Relaxed crystal structures

LuNi4P2 (P42/mnm), relaxed in r2SCAN:
{"group": "P4_2/mnm", "cell": {"a": 6.993, "c": 3.545}, "sites": [["Lu", "2a", 0, 0, 0], ["Ni", "8i", 0.1656, 0.5829, 0], ["P", "4f", 0.2795, 0.2795, 0]]}

SrPd4P2 (P42/mnm), relaxed in r2SCAN:
{"group": "P4_2/mnm", "cell": {"a": 7.953, "c": 3.71}, "sites": [["Sr", "2a", 0, 0, 0], ["Pd", "8i", 0.1655, 0.5891, 0], ["P", "4f", 0.276, 0.276, 0]]}

NaMg4Sn2 (P42/mnm), relaxed in r2SCAN:
{"group": "P4_2/mnm", "cell": {"a": 8.78, "c": 4.702}, "sites": [["Na", "2a", 0, 0, 0], ["Mg", "8i", 0.1683, 0.5807, 0], ["Sn", "4f", 0.2632, 0.2632, 0]]}
